Relaxed crystal structures

Pd6S (P-31c), relaxed in r2SCAN+rVV10:
{"group": "P-31c", "cell": {"a": 5.066, "c": 9.509}, "sites": [["Pd", "12i", 0.0327, 0.3375, 0.6165], ["S", "2c", "1/3", "2/3", 0.25]]}

Pd4S (P-421c), relaxed in r2SCAN+rVV10:
{"group": "P-42_1c", "cell": {"a": 5.128, "c": 5.583}, "sites": [["Pd", "8e", 0.3532, 0.2322, 0.1577], ["S", "2a", 0, 0, 0]]}

RbPd4S2 (Cmmm), relaxed in r2SCAN+rVV10:
{"group": "Cmmm", "cell": {"a": 4.028, "b": 16.646, "c": 4.028}, "sites": [["Rb", "2a", 0, 0, 0], ["S", "4j", 0, 0.3837, 0.5], ["Pd", "4j", 0, 0.1923, 0.5], ["Pd", "4i", 0, 0.3131, 0]]}

CsPd5SnS2 (P4/mmm), relaxed in r2SCAN+rVV10:
{"group": "P4/mmm", "cell": {"a": 4.041, "c": 10.716}, "sites": [["Sn", "1a", 0, 0, 0], ["Pd", "1c", 0.5, 0.5, 0], ["Pd", "4i", 0, 0.5, 0.1795], ["S", "2h", 0.5, 0.5, 0.3052], ["Cs", "1b", 0, 0, 0.5]]}

CsPd5CdS2 (P4/mmm), relaxed in PBEsol:
{"group": "P4/mmm", "cell": {"a": 3.996, "c": 10.697}, "sites": [["Cd", "1a", 0, 0, 0], ["Pd", "1c", 0.5, 0.5, 0], ["Pd", "4i", 0, 0.5, 0.1873], ["S", "2h", 0.5, 0.5, 0.3022], ["Cs", "1b", 0, 0, 0.5]]}

CsPd5BiS2 (P4/mmm), relaxed in PBEsol:
{"group": "P4/mmm", "cell": {"a": 4.185, "c": 10.315}, "sites": [["Bi", "1a", 0, 0, 0], ["Pd", "1c", 0.5, 0.5, 0], ["Pd", "4i", 0, 0.5, 0.1887], ["S", "2h", 0.5, 0.5, 0.2972], ["Cs", "1b", 0, 0, 0.5]]}

CsPd5BiS2 (P4/mmm), relaxed in r2SCAN+rVV10:
{"group": "P4/mmm", "cell": {"a": 4.208, "c": 10.317}, "sites": [["Bi", "1a", 0, 0, 0], ["Pd", "1c", 0.5, 0.5, 0], ["Pd", "4i", 0, 0.5, 0.1869], ["S", "2h", 0.5, 0.5, 0.2991], ["Cs", "1b", 0, 0, 0.5]]}

CsPd5SbS2 (P4/mmm), relaxed in PBEsol:
{"group": "P4/mmm", "cell": {"a": 4.095, "c": 10.415}, "sites": [["Sb", "1a", 0, 0, 0], ["Pd", "1c", 0.5, 0.5, 0], ["Pd", "4i", 0, 0.5, 0.1811], ["S", "2h", 0.5, 0.5, 0.3012], ["Cs", "1b", 0, 0, 0.5]]}

CsPd5PbS2 (P4/mmm), relaxed in PBEsol:
{"group": "P4/mmm", "cell": {"a": 4.065, "c": 10.672}, "sites": [["Pb", "1a", 0, 0, 0], ["Pd", "1c", 0.5, 0.5, 0], ["Pd", "4i", 0, 0.5, 0.1881], ["S", "2h", 0.5, 0.5, 0.3044], ["Cs", "1b", 0, 0, 0.5]]}

RbPd5BiS2 (P4/mmm), relaxed in r2SCAN+rVV10:
{"group": "P4/mmm", "cell": {"a": 4.17, "c": 10.051}, "sites": [["Bi", "1a", 0, 0, 0], ["Pd", "1c", 0.5, 0.5, 0], ["Pd", "4i", 0, 0.5, 0.195], ["S", "2h", 0.5, 0.5, 0.314], ["Rb", "1b", 0, 0, 0.5]]}

CsPd5BiS2 (P4/mmm), relaxed in r2SCAN:
{"group": "P4/mmm", "cell": {"a": 4.26, "c": 10.364}, "sites": [["Bi", "1a", 0, 0, 0], ["Pd", "1c", 0.5, 0.5, 0], ["Pd", "4i", 0, 0.5, 0.1849], ["S", "2h", 0.5, 0.5, 0.2926], ["Cs", "1b", 0, 0, 0.5]]}

CsPd5BiS2 (I4mm), relaxed in r2SCAN+rVV10:
{"group": "I4mm", "cell": {"a": 4.153, "c": 21.234}, "sites": [["Bi", "2a", 0, 0, 0], ["Pd", "2a", 0, 0, 0.4976], ["Pd", "4b", 0, 0.5, 0.0963], ["Pd", "4b", 0, 0.5, 0.9032], ["S", "2a", 0, 0, 0.1528], ["S", "2a", 0, 0, 0.3491], ["Cs", "2a", 0, 0, 0.7477]]}

CsPd5BiS2 (Amm2), relaxed in r2SCAN+rVV10:
{"group": "Amm2", "cell": {"a": 4.214, "b": 4.203, "c": 21.601}, "sites": [["Bi", "2a", 0, 0, 0], ["Pd", "2b", 0.5, 0, 0.5], ["Pd", "2b", 0.5, 0, 0.0894], ["Pd", "2b", 0.5, 0, 0.9094], ["Pd", "2a", 0, 0, 0.5895], ["Pd", "2a", 0, 0, 0.4108], ["S", "2b", 0.5, 0, 0.6443], ["S", "2b", 0.5, 0, 0.3587], ["Cs", "2a", 0, 0, 0.235]]}
